Relaxed structures from a DFT study of a Si dangling bond (backed by two Si and one O) near the interface of HfO2/SiO2 on Si(001)

They can include metastable forms and reference structures, such as a clean host or a free molecule. Learned potentials proposed many of the starting structures, and made any amorphous part.

A reaction's end (H6Hf33O130Si122), relaxed in r2SCAN:
291
Lattice="10.8885 0 0 0 10.8885 0 1.0762 -0.3654 37.9438" pbc="T T T"
O 2.862 2.734 0.125
O 8.326 8.116 0.179
Si 9.469 9.271 0.245
Si 4.041 3.859 0.27
Si 1.599 1.738 0.403
Si 2.011 7.051 0.359
Si 4.111 9.39 0.398
Si 7.208 6.974 0.479
Si 7.519 1.801 0.55
Si 9.191 3.583 0.586
Si 0.251 8.151 1.524
Si 2.835 0.055 1.594
Si 5.683 2.785 1.635
Si 8.493 0.024 1.696
Si 3.038 5.467 1.704
Si 5.642 8.2 1.725
Si 0.11 2.77 1.838
Si 8.317 5.388 1.779
Si 4.28 1.382 2.958
Si 9.794 6.798 2.98
Si 1.539 9.534 2.981
Si 7.043 9.577 3.03
Si 6.935 4.106 3.142
Si 1.57 4.163 3.055
Si 4.352 6.808 3.111
Si 9.792 1.298 3.177
Si 5.638 0.031 4.367
Si 2.938 2.742 4.36
Si 8.357 2.708 4.423
Si 0.223 5.495 4.425
Si 2.922 8.194 4.369
Si 8.413 8.17 4.353
Si 5.654 5.471 4.518
Si 0.266 10.84 4.477
Si 4.294 9.547 5.747
Si 1.615 1.376 5.773
Si 6.989 1.366 5.768
Si 4.259 4.086 5.787
Si 9.741 4.093 5.757
Si 7.067 6.839 5.79
Si 1.579 6.851 5.767
Si 9.745 9.501 5.78
Si 2.96 0.021 7.145
Si 8.371 -0.001 7.1
Si 0.22 2.732 7.117
Si 5.645 2.735 7.125
Si 2.918 5.477 7.122
Si 8.402 5.45 7.148
Si 0.217 8.163 7.15
Si 5.67 8.194 7.122
Si 4.321 1.385 8.51
Si 9.725 1.363 8.465
Si 1.565 4.121 8.477
Si 7.008 4.086 8.487
Si 4.303 6.815 8.481
Si 9.758 6.805 8.521
Si 1.581 9.532 8.489
Si 7.037 9.547 8.491
Si 11.068 -0.017 9.819
Si 8.355 2.709 9.842
Si 2.956 2.792 9.821
Si 5.702 0.029 9.851
Si 11.106 5.445 9.882
Si 5.658 5.453 9.851
Si 2.959 8.183 9.852
Si 8.382 8.171 9.859
Si 1.567 1.391 11.067
Si 9.69 4.083 11.195
Si 1.593 6.823 11.22
Si 7.01 6.814 11.215
Si 4.367 9.542 11.187
Si 9.718 9.528 11.248
Si 7.031 1.36 11.275
Si 4.313 4.118 11.255
Si 2.979 0.098 12.388
Si 11.067 2.66 12.439
Si 5.666 2.736 12.63
Si 2.979 5.526 12.614
Si 8.342 5.45 12.584
Si 5.711 8.194 12.613
Si 11.112 8.174 12.583
Si 8.34 -0.053 12.669
Si 1.531 4.053 13.722
Si 1.694 9.621 13.738
Si 4.284 1.329 13.921
Si 9.784 1.297 13.911
Si 9.739 6.798 13.948
Si 6.986 4.107 14.022
Si 4.292 6.955 14.034
Si 7.026 9.485 14.148
H 1.548 7.097 14.738
Si 2.622 2.521 15.066
Si 10.872 5.103 15.102
Si 0.566 0.178 15.161
Si 8.656 2.886 15.168
Si 3.338 8.832 15.22
Si 5.141 10.446 15.236
Si 5.85 5.771 15.314
H 1.628 6.854 15.44
Si 8.249 7.839 15.465
O 1.563 1.394 15.609
O 9.765 4.003 15.642
O 7.072 6.753 15.777
H 0.688 5.581 16.295
O 3.046 3.333 16.41
O 8.129 2.122 16.516
H 5.429 0.004 16.629
O 11.212 10.239 16.562
O 5.092 5.425 16.718
O 2.562 8.728 16.701
O 8.923 8.096 16.951
Si 1.306 9.366 17.537
O 6.47 3.564 17.855
Si 7.837 2.704 17.999
Si 2.584 3.373 17.961
O 10.005 5.899 18.016
O 1.059 3.958 18.101
Si 5.304 4.653 18.115
Si 9.802 7.498 18.19
O 11.262 8.204 18.18
O 9.213 3.449 18.478
O 2.682 1.884 18.561
O 3.822 4.205 18.637
Si 10.484 4.475 18.653
O 1.931 10.258 18.732
O 7.405 1.527 18.994
O 5.941 5.569 19.29
Si 2.062 0.77 19.538
O 9.03 7.767 19.621
O 0.57 1.314 19.907
O 6.662 10.08 19.99
O 10.706 4.721 20.224
Si 7.527 0.555 20.264
O 9.129 0.28 20.421
Si 6.376 5.194 20.807
O 2.933 0.596 20.884
Si 10.384 1.051 21.06
O 7.819 4.536 21.085
Si 9.197 8.003 21.221
Hf 5.99 8.811 21.32
O 5.273 4.164 21.44
O 6.373 6.67 21.505
O 10.359 8.969 21.595
O 7.087 1.208 21.666
O 3.243 5.768 21.666
Hf 9.704 4.472 21.838
O 10.015 2.426 21.913
O 4.136 8.243 21.88
O 7.853 8.577 22.048
O 9.316 6.589 22.07
O 2.841 3.154 22.176
Si 3.879 4.377 22.197
O 1.539 7.706 22.156
O 11.035 0.293 22.34
Si 3.004 7.196 22.372
O 5.383 10.29 22.583
Hf 3.143 1.046 22.797
O 11.284 4.826 23.149
Hf 0.685 9.246 23.131
Hf 7.576 6.648 23.327
O 2.577 9.967 23.293
Hf 6.571 0.858 23.549
O 4.898 1.972 23.59
O 1.582 1.822 23.74
O 6.463 5.022 23.818
O 3.831 4.614 23.854
Hf 10.426 1.55 23.963
O 8.4 1.994 24.018
O 8.851 4.877 23.952
O 3.339 7.22 24.047
O 5.873 7.629 24.033
Hf 4.429 9.205 24.129
Hf 1.837 3.838 24.177
Hf 10.423 6.043 24.736
O 11.454 7.838 24.665
O 10.626 10.61 24.736
O 8.722 7.462 24.785
O 6.212 10.154 24.899
Hf 7.495 3.619 25.014
Hf 5.034 5.937 24.983
O 3.71 0.348 25.06
O 10.99 3.085 25.261
O 1.372 5.49 25.47
O 6.572 1.68 25.556
Hf 4.535 2.211 25.727
O 2.709 3.021 25.902
O 5.58 4.023 25.929
Hf 2.149 7.326 26.011
O 3.709 8.782 26.032
O 6.691 6.282 26.323
O 3.753 6.033 26.508
O 8.594 9.779 26.524
O 9.78 6.003 26.609
Hf 6.81 -0.237 26.763
O 1.447 0.784 26.849
Hf 8.29 7.595 26.782
Hf 10.513 10.428 26.791
O 7.988 3.767 26.907
O 1.273 9.129 26.869
Hf 3.012 10.483 26.906
O 9.916 1.461 27.034
Hf 0.93 2.723 27.158
O 4.682 0.897 27.356
O 6.487 8.822 27.558
Hf 6.501 4.924 27.891
O 9.965 7.953 28.018
O 1.937 6.912 28.071
O 7.259 1.14 28.196
O 10.381 3.922 28.203
O 2.232 3.799 28.32
Hf 8.868 2.504 28.378
O 4.897 3.673 28.45
Hf 3.37 5.479 28.491
O 8.014 6.181 28.548
Hf 9.946 5.863 28.75
O 5.216 6.395 28.848
O 2.763 9.728 28.866
O 10.611 10.342 28.874
Hf 0.826 8.52 28.976
Hf 5.589 1.887 29.204
O 0.917 1.874 29.346
O 7.29 3.479 29.403
Hf 5.757 8.334 29.389
O 5.401 10.491 29.659
O 3.72 1.514 29.897
O 11.061 6.944 30.111
Hf 2.348 2.977 30.2
O 9.271 1.89 30.272
O 2.9 5.119 30.379
O 7.373 8.209 30.368
Hf 3.598 10.37 30.52
Hf 10.891 0.498 30.584
O 9.528 4.674 30.738
O 4.395 8.477 30.887
O 0.914 9.369 30.883
O 5.842 2.509 31.236
Hf 7.92 3.252 31.393
O 1.935 0.864 31.603
O 1.046 3.696 31.65
Si 7.702 8.41 31.936
Si 10.568 4.512 31.955
O 3.493 3.386 32.07
O 7.064 4.936 32.071
Hf 11.156 7.874 32.135
O 9.164 7.85 32.199
O 9.872 0.099 32.273
O 2.387 7.218 32.254
O 7.453 9.959 32.307
Si 4.822 2.603 32.51
Hf 2.506 5.191 32.457
O 7.799 1.713 32.624
O 11.227 5.821 32.62
O 3.199 9.842 32.696
O 6.493 7.596 32.755
Si 8.398 0.253 32.917
O 4.251 1.12 32.88
O 4.716 5.949 32.941
Si 2.736 0.48 32.991
Hf 4.047 7.958 32.955
O 9.749 3.599 33.059
Si 6.366 5.943 33.089
O 5.435 3.318 33.842
O 11.189 8.725 33.925
O 1.915 0.782 34.312
O 2.428 5.204 34.418
O 8.252 0.07 34.54
O 7.177 5.839 34.502
Si 9.972 3.444 34.72
O 3.404 7.623 34.812
O 11.498 2.888 35.06
O 8.777 2.516 35.249
O 9.248 7.471 35.233
O 3.478 2.544 35.321
O 9.63 4.918 35.274
Si 1.946 1.962 35.435
Si 5.105 2.801 35.37
Si 2.432 6.458 35.436
Si 10.746 8.143 35.355
O 6.189 1.572 35.518
Si 8.476 6.064 35.465
Si 7.802 1.246 35.552
O 11.812 6.985 35.725
O 5.435 3.812 36.608
O 10.801 9.23 36.592
O 1.856 1.275 36.901
O 2.862 5.891 36.899
O 7.857 5.998 36.966
O 8.153 0.784 37.051
H 5.836 9.595 37.131
H 10.754 3.641 37.202
O 4.106 7.888 37.866

A reaction's end (H6Hf33O130Si122), relaxed in r2SCAN:
291
Lattice="10.8885 0 0 0 10.8885 0 1.0762 -0.3654 37.9438" pbc="T T T"
O 2.858 2.728 0.128
O 8.32 8.111 0.181
Si 9.465 9.266 0.247
Si 4.038 3.853 0.272
Si 1.594 1.732 0.403
Si 2.006 7.045 0.359
Si 4.105 9.385 0.402
Si 7.203 6.969 0.48
Si 7.515 1.796 0.551
Si 9.185 3.577 0.589
Si 0.245 8.144 1.526
Si 2.828 0.049 1.597
Si 5.678 2.777 1.638
Si 8.487 0.017 1.699
Si 3.031 5.46 1.705
Si 5.635 8.193 1.728
Si 0.104 2.763 1.84
Si 8.31 5.382 1.781
Si 4.273 1.374 2.961
Si 9.787 6.791 2.982
Si 1.532 9.527 2.984
Si 7.036 9.571 3.032
Si 6.929 4.1 3.145
Si 1.563 4.156 3.057
Si 4.345 6.801 3.115
Si 9.785 1.292 3.18
Si 5.63 0.023 4.37
Si 2.93 2.735 4.363
Si 8.35 2.702 4.428
Si 0.215 5.487 4.427
Si 2.914 8.186 4.373
Si 8.405 8.163 4.355
Si 5.646 5.463 4.521
Si 0.258 10.833 4.48
Si 1.608 1.368 5.777
Si 6.981 1.359 5.771
Si 4.252 4.077 5.79
Si 9.735 4.088 5.764
Si 1.569 6.842 5.771
Si 7.059 6.832 5.792
Si 4.286 9.539 5.752
Si 9.735 9.493 5.784
Si 8.361 -0.009 7.103
Si 0.214 2.723 7.122
Si 5.636 2.725 7.129
Si 2.909 5.466 7.125
Si 5.662 8.186 7.127
Si 2.952 0.013 7.15
Si 8.393 5.445 7.153
Si 0.205 8.155 7.154
Si 4.313 1.375 8.517
Si 9.716 1.355 8.466
Si 1.561 4.11 8.485
Si 6.999 4.077 8.49
Si 4.294 6.803 8.483
Si 9.743 6.803 8.53
Si 1.57 9.524 8.492
Si 7.027 9.542 8.497
Si 11.055 -0.026 9.824
Si 8.347 2.698 9.845
Si 2.952 2.778 9.833
Si 2.95 8.173 9.849
Si 5.692 0.02 9.864
Si 5.647 5.44 9.855
Si 11.095 5.436 9.88
Si 8.366 8.172 9.874
Si 1.557 1.375 11.074
Si 9.682 4.074 11.193
Si 1.584 6.814 11.212
Si 6.987 6.809 11.219
Si 4.351 9.53 11.193
Si 7.027 1.351 11.285
Si 4.316 4.099 11.269
Si 9.705 9.533 11.265
Si 2.962 0.077 12.401
Si 11.057 2.648 12.44
Si 8.333 5.448 12.572
Si 2.962 5.507 12.602
Si 5.679 8.178 12.627
Si 11.11 8.169 12.575
Si 8.329 -0.045 12.701
Si 5.676 2.721 12.656
Si 1.532 4.031 13.716
Si 1.663 9.602 13.752
Si 4.279 1.3 13.928
Si 9.779 1.32 13.943
Si 9.737 6.799 13.919
Si 7.005 4.114 14.035
Si 4.248 6.917 14.041
Si 7.004 9.468 14.159
Si 2.629 2.507 15.071
Si 10.942 5.177 15.075
Si 0.557 0.18 15.177
Si 8.724 2.971 15.202
Si 3.276 8.768 15.225
Si 5.094 10.39 15.24
Si 5.837 5.765 15.311
Si 8.249 7.819 15.45
O 1.57 1.385 15.62
O 9.844 4.085 15.686
O 7.058 6.751 15.763
H 0.842 5.812 16.154
O 3.071 3.322 16.408
O 8.173 2.214 16.543
H 5.356 -0.057 16.64
O 11.204 10.242 16.578
O 5.082 5.44 16.721
O 2.497 8.65 16.698
O 8.942 8.042 16.932
H 7.972 -0.066 17.066
H 8.234 10.181 17.326
Si 1.292 9.358 17.549
O 6.503 3.629 17.878
Si 7.86 2.762 18.035
Si 2.609 3.373 17.958
O 10.06 5.899 18.001
O 1.085 3.964 18.086
Si 5.308 4.688 18.125
Si 9.805 7.486 18.196
O 11.235 8.241 18.238
O 9.246 3.471 18.53
O 2.703 1.888 18.567
O 3.836 4.21 18.641
Si 10.528 4.488 18.665
O 1.968 10.259 18.712
O 7.394 1.587 19.018
O 5.922 5.619 19.301
Si 2.081 0.765 19.533
O 9.006 7.739 19.617
O 0.585 1.302 19.898
O 6.661 10.108 19.984
O 10.753 4.752 20.233
Si 7.529 0.58 20.261
O 9.132 0.296 20.395
Si 6.383 5.219 20.806
O 2.945 0.591 20.882
Si 10.388 1.057 21.044
O 7.832 4.563 21.062
Si 9.2 8.006 21.212
Hf 5.999 8.832 21.314
O 5.29 4.178 21.439
O 6.382 6.688 21.515
O 10.374 8.968 21.561
O 7.104 1.215 21.675
O 3.256 5.776 21.661
Hf 9.716 4.484 21.826
O 10.024 2.437 21.894
O 4.149 8.252 21.882
O 7.863 8.595 22.041
O 9.324 6.601 22.076
O 1.551 7.713 22.146
O 2.859 3.158 22.169
Si 3.893 4.384 22.193
O 11.02 0.294 22.331
Si 3.015 7.203 22.366
O 5.386 10.303 22.583
Hf 3.156 1.05 22.794
O 11.29 4.829 23.144
Hf 0.688 9.249 23.114
Hf 7.583 6.659 23.331
O 2.577 9.973 23.289
Hf 6.581 0.864 23.554
O 4.909 1.98 23.592
O 1.586 1.827 23.723
O 3.839 4.621 23.85
O 6.471 5.031 23.817
O 8.859 4.884 23.946
Hf 10.431 1.555 23.951
O 8.409 2.005 24.015
O 3.346 7.226 24.043
O 5.88 7.637 24.04
Hf 4.434 9.21 24.126
Hf 1.845 3.842 24.169
Hf 10.429 6.049 24.73
O 11.46 7.844 24.652
O 10.631 10.618 24.73
O 8.729 7.471 24.787
O 6.219 10.159 24.898
Hf 7.503 3.628 25.012
Hf 5.04 5.942 24.982
O 3.716 0.353 25.053
O 11 3.087 25.254
O 1.379 5.495 25.463
O 6.583 1.686 25.557
Hf 4.543 2.216 25.727
O 2.716 3.023 25.893
O 5.587 4.029 25.926
Hf 2.153 7.332 26.005
O 3.713 8.787 26.028
O 6.699 6.285 26.322
O 3.757 6.039 26.504
O 8.6 9.784 26.524
O 9.788 6.007 26.605
Hf 6.815 -0.234 26.764
O 1.453 0.789 26.844
Hf 8.296 7.6 26.782
Hf 10.519 10.435 26.784
O 7.995 3.771 26.906
O 1.276 9.132 26.864
Hf 3.017 10.487 26.901
O 9.922 1.467 27.032
Hf 0.935 2.727 27.152
O 4.689 0.897 27.352
O 6.493 8.824 27.557
Hf 6.507 4.927 27.89
O 9.969 7.955 28.019
O 1.94 6.915 28.065
O 7.265 1.143 28.196
O 10.388 3.926 28.2
O 2.239 3.8 28.313
Hf 8.874 2.508 28.377
O 4.903 3.673 28.445
Hf 3.373 5.483 28.487
O 8.02 6.183 28.546
Hf 9.952 5.866 28.747
O 5.219 6.396 28.845
O 2.768 9.731 28.861
O 10.617 10.345 28.869
Hf 0.83 8.523 28.972
Hf 5.595 1.889 29.203
O 0.921 1.877 29.343
O 7.295 3.481 29.402
Hf 5.76 8.336 29.387
O 5.405 10.493 29.657
O 3.724 1.516 29.894
O 11.066 6.947 30.109
Hf 2.352 2.98 30.196
O 9.276 1.892 30.27
O 2.901 5.122 30.374
O 7.375 8.209 30.366
Hf 3.6 10.372 30.517
Hf 10.896 0.5 30.58
O 9.533 4.675 30.736
O 4.398 8.479 30.886
O 0.919 9.371 30.88
O 5.847 2.51 31.235
Hf 7.924 3.254 31.392
O 1.939 0.867 31.6
O 1.051 3.698 31.648
Si 7.706 8.411 31.935
Si 10.572 4.513 31.954
O 3.498 3.39 32.065
O 7.067 4.937 32.07
Hf 11.16 7.877 32.133
O 9.167 7.851 32.196
O 9.876 0.099 32.27
O 2.39 7.221 32.253
O 7.456 9.96 32.304
Si 4.826 2.606 32.509
Hf 2.51 5.193 32.454
O 7.804 1.714 32.623
O 11.231 5.824 32.617
O 3.202 9.845 32.694
O 6.496 7.598 32.754
Si 8.403 0.253 32.914
O 4.252 1.123 32.879
O 4.718 5.951 32.938
Si 2.738 0.482 32.988
Hf 4.049 7.961 32.954
O 9.754 3.6 33.058
Si 6.368 5.945 33.088
O 5.435 3.32 33.843
O 11.189 8.725 33.925
O 1.916 0.783 34.309
O 2.431 5.203 34.415
O 8.257 0.07 34.538
O 7.177 5.839 34.501
Si 9.974 3.444 34.719
O 3.407 7.622 34.811
O 11.5 2.888 35.06
O 8.779 2.515 35.248
O 9.249 7.47 35.234
O 3.479 2.542 35.322
O 9.63 4.918 35.274
Si 1.947 1.961 35.435
Si 5.106 2.799 35.369
Si 2.434 6.457 35.434
Si 10.746 8.141 35.354
O 6.191 1.571 35.514
Si 8.476 6.063 35.465
Si 7.804 1.245 35.55
O 11.814 6.983 35.723
O 5.434 3.806 36.612
O 10.799 9.225 36.595
O 1.854 1.271 36.899
O 2.862 5.887 36.897
O 8.152 0.782 37.049
O 7.856 5.995 36.965
H 5.832 9.591 37.136
H 10.748 3.635 37.204
O 4.1 7.883 37.868

A reaction's end (H6Hf33O130Si122), relaxed in r2SCAN:
291
Lattice="10.8885 0 0 0 10.8885 0 1.0762 -0.3654 37.9438" pbc="T T T"
O 2.843 2.723 0.129
O 8.307 8.106 0.181
Si 9.451 9.261 0.244
Si 4.024 3.848 0.27
Si 1.58 1.727 0.403
Si 1.994 7.041 0.358
Si 4.093 9.381 0.4
Si 7.189 6.964 0.479
Si 7.501 1.791 0.551
Si 9.172 3.573 0.587
Si 0.232 8.141 1.525
Si 2.816 0.045 1.597
Si 5.665 2.774 1.636
Si 8.476 0.014 1.697
Si 3.02 5.457 1.704
Si 5.623 8.19 1.727
Si 0.091 2.76 1.839
Si 8.298 5.378 1.78
Si 4.262 1.371 2.96
Si 9.775 6.788 2.981
Si 1.52 9.524 2.983
Si 7.025 9.568 3.03
Si 6.917 4.097 3.144
Si 1.552 4.153 3.055
Si 4.333 6.798 3.113
Si 9.774 1.289 3.179
Si 5.62 0.021 4.369
Si 2.919 2.733 4.361
Si 8.339 2.7 4.427
Si 0.205 5.485 4.426
Si 2.902 8.183 4.372
Si 8.394 8.161 4.354
Si 5.636 5.461 4.52
Si 0.247 10.831 4.479
Si 1.597 1.367 5.775
Si 6.971 1.357 5.77
Si 4.241 4.076 5.789
Si 9.724 4.086 5.762
Si 1.558 6.84 5.77
Si 7.048 6.831 5.791
Si 4.275 9.537 5.75
Si 9.725 9.492 5.782
Si 2.942 0.012 7.148
Si 8.351 -0.009 7.103
Si 0.204 2.722 7.121
Si 5.627 2.725 7.127
Si 2.9 5.466 7.124
Si 5.652 8.185 7.127
Si 8.383 5.444 7.151
Si 11.083 8.154 7.152
Si 4.305 1.374 8.514
Si 9.707 1.355 8.467
Si 1.551 4.109 8.484
Si 6.989 4.077 8.488
Si 4.284 6.803 8.483
Si 9.734 6.802 8.528
Si 1.56 9.523 8.489
Si 7.017 9.541 8.496
Si 11.046 -0.027 9.822
Si 8.337 2.702 9.844
Si 2.945 2.778 9.83
Si 2.94 8.175 9.849
Si 5.683 0.02 9.862
Si 5.639 5.44 9.855
Si 11.087 5.437 9.879
Si 8.357 8.17 9.872
Si 1.553 1.374 11.068
Si 9.671 4.079 11.192
Si 1.574 6.816 11.213
Si 6.979 6.809 11.221
Si 4.342 9.531 11.193
Si 7.016 1.354 11.282
Si 4.308 4.099 11.268
Si 9.696 9.53 11.262
Si 2.956 0.08 12.402
Si 11.051 2.65 12.427
Si 2.954 5.51 12.601
Si 8.327 5.453 12.578
Si 5.669 8.177 12.629
Si 11.099 8.168 12.577
Si 8.319 -0.044 12.692
Si 5.668 2.724 12.658
Si 1.518 4.035 13.707
Si 1.657 9.601 13.748
Si 4.268 1.307 13.933
Si 9.777 1.318 13.922
Si 9.723 6.809 13.934
Si 7.001 4.114 14.038
Si 4.241 6.914 14.046
Si 6.991 9.477 14.154
Si 2.611 2.514 15.065
Si 10.93 5.176 15.074
Si 0.547 0.18 15.166
Si 8.723 2.957 15.189
Si 3.266 8.768 15.225
Si 5.083 10.394 15.242
Si 5.835 5.765 15.316
Si 8.23 7.842 15.461
O 1.556 1.387 15.613
O 9.837 4.076 15.679
O 7.046 6.764 15.772
H 0.835 5.801 16.154
O 3.038 3.334 16.403
O 8.184 2.169 16.518
H 5.357 -0.064 16.645
O 11.188 10.245 16.569
O 5.085 5.428 16.727
O 2.481 8.649 16.696
O 8.899 8.103 16.948
Si 1.272 9.361 17.542
O 6.459 3.55 17.837
Si 7.847 2.725 18.001
Si 2.571 3.38 17.953
O 10.021 5.921 17.981
O 1.051 3.98 18.081
Si 5.296 4.636 18.112
Si 9.772 7.509 18.192
O 11.211 8.248 18.232
O 9.203 3.489 18.495
O 2.663 1.893 18.558
O 3.811 4.203 18.633
Si 10.485 4.505 18.646
O 1.955 10.259 18.703
O 7.425 1.539 18.986
H 5.086 8.471 19.115
O 5.936 5.541 19.294
H 5.009 7.757 19.352
Si 2.057 0.765 19.528
O 8.983 7.745 19.62
O 11.447 1.291 19.893
O 6.658 10.114 19.987
O 10.701 4.756 20.218
Si 7.521 0.58 20.268
O 9.117 0.283 20.437
Si 6.362 5.171 20.817
O 2.925 0.587 20.874
Si 10.381 1.048 21.059
O 7.807 4.523 21.091
Si 9.164 7.995 21.218
Hf 5.958 8.801 21.267
O 5.255 4.141 21.439
O 6.34 6.652 21.505
O 10.329 8.959 21.592
O 7.068 1.243 21.659
O 3.243 5.764 21.664
Hf 9.7 4.474 21.832
O 10.022 2.429 21.907
O 4.129 8.239 21.954
O 7.811 8.566 22.027
O 9.289 6.585 22.071
O 1.526 7.697 22.149
O 2.815 3.146 22.168
Si 3.861 4.362 22.196
O 11.029 0.285 22.336
Si 2.984 7.179 22.391
O 5.371 10.283 22.558
Hf 3.122 1.033 22.795
O 11.272 4.826 23.147
Hf 0.664 9.234 23.126
Hf 7.549 6.638 23.328
O 2.551 9.96 23.291
Hf 6.549 0.849 23.532
O 4.875 1.962 23.58
O 1.566 1.815 23.742
O 6.445 5.005 23.818
O 3.814 4.595 23.853
O 8.836 4.865 23.945
Hf 10.411 1.539 23.963
O 8.387 1.98 24.012
O 3.31 7.189 24.062
O 5.855 7.603 24.058
Hf 4.421 9.183 24.105
Hf 1.818 3.829 24.179
Hf 10.401 6.032 24.737
O 11.434 7.825 24.659
O 10.607 10.597 24.73
O 8.699 7.449 24.784
O 6.195 10.141 24.881
O 3.691 0.341 25.05
Hf 7.481 3.604 25.011
Hf 5.015 5.915 24.991
O 10.971 3.075 25.259
O 6.553 1.667 25.542
O 1.349 5.477 25.475
Hf 4.515 2.197 25.719
O 2.69 3.011 25.903
O 5.564 4.006 25.93
Hf 2.132 7.314 26.009
O 3.688 8.773 26.016
O 6.675 6.263 26.329
O 3.734 6.019 26.513
O 8.575 9.764 26.518
O 9.756 5.989 26.609
Hf 6.79 -0.25 26.748
O 1.428 0.771 26.842
Hf 8.269 7.581 26.782
Hf 10.494 10.414 26.786
O 7.97 3.75 26.905
O 1.253 9.115 26.864
Hf 2.994 10.469 26.893
O 9.897 1.447 27.028
Hf 0.913 2.711 27.158
O 4.664 0.883 27.348
O 6.465 8.812 27.552
Hf 6.484 4.908 27.895
O 9.947 7.94 28.016
O 1.921 6.901 28.072
O 7.239 1.124 28.185
O 10.361 3.907 28.201
O 2.212 3.788 28.321
Hf 8.849 2.486 28.373
O 4.878 3.66 28.454
Hf 3.353 5.468 28.494
O 7.996 6.166 28.553
Hf 9.927 5.848 28.749
O 5.199 6.383 28.85
O 2.747 9.716 28.857
O 10.593 10.329 28.87
Hf 11.697 8.507 28.971
Hf 5.57 1.869 29.201
O 0.899 1.861 29.344
O 7.273 3.461 29.401
Hf 5.738 8.325 29.385
O 5.381 10.481 29.659
O 3.7 1.501 29.894
O 11.041 6.932 30.11
Hf 2.33 2.964 30.199
O 9.252 1.873 30.269
O 2.879 5.107 30.381
O 7.354 8.203 30.363
Hf 3.574 10.356 30.514
Hf 10.873 0.484 30.58
O 9.511 4.658 30.738
O 4.375 8.465 30.884
O 0.901 9.356 30.879
O 5.826 2.492 31.235
Hf 7.902 3.237 31.39
O 1.917 0.853 31.602
O 1.029 3.681 31.652
Si 7.685 8.399 31.933
Si 10.551 4.498 31.956
O 3.477 3.374 32.068
O 7.046 4.92 32.07
Hf 11.139 7.862 32.131
O 9.147 7.838 32.194
O 9.856 0.084 32.272
O 2.369 7.205 32.254
O 7.435 9.946 32.309
Si 4.806 2.589 32.509
Hf 2.488 5.177 32.457
O 7.784 1.701 32.626
O 11.209 5.809 32.619
O 6.476 7.583 32.75
O 3.18 9.83 32.694
Si 8.383 0.239 32.917
O 4.232 1.108 32.882
O 4.698 5.937 32.94
Si 2.718 0.468 32.989
Hf 4.029 7.947 32.951
O 9.733 3.586 33.061
Si 6.348 5.93 33.087
O 5.417 3.305 33.841
O 11.171 8.712 33.922
O 1.897 0.77 34.311
O 2.41 5.192 34.419
O 8.238 0.059 34.541
O 7.16 5.829 34.5
Si 9.955 3.432 34.721
O 3.388 7.612 34.81
O 11.481 2.876 35.063
O 9.231 7.46 35.234
O 3.461 2.532 35.323
O 8.76 2.505 35.252
O 9.612 4.907 35.276
Si 1.929 1.95 35.435
Si 5.088 2.788 35.368
Si 2.415 6.448 35.435
Si 10.728 8.132 35.353
O 6.172 1.56 35.518
Si 8.459 6.053 35.464
Si 7.786 1.234 35.552
O 11.796 6.975 35.726
O 5.418 3.798 36.609
O 10.782 9.219 36.592
O 1.839 1.262 36.901
O 2.846 5.881 36.899
O 7.839 5.988 36.965
O 8.135 0.773 37.052
H 5.819 9.587 37.134
H 10.737 3.632 37.204
O 4.088 7.879 37.868
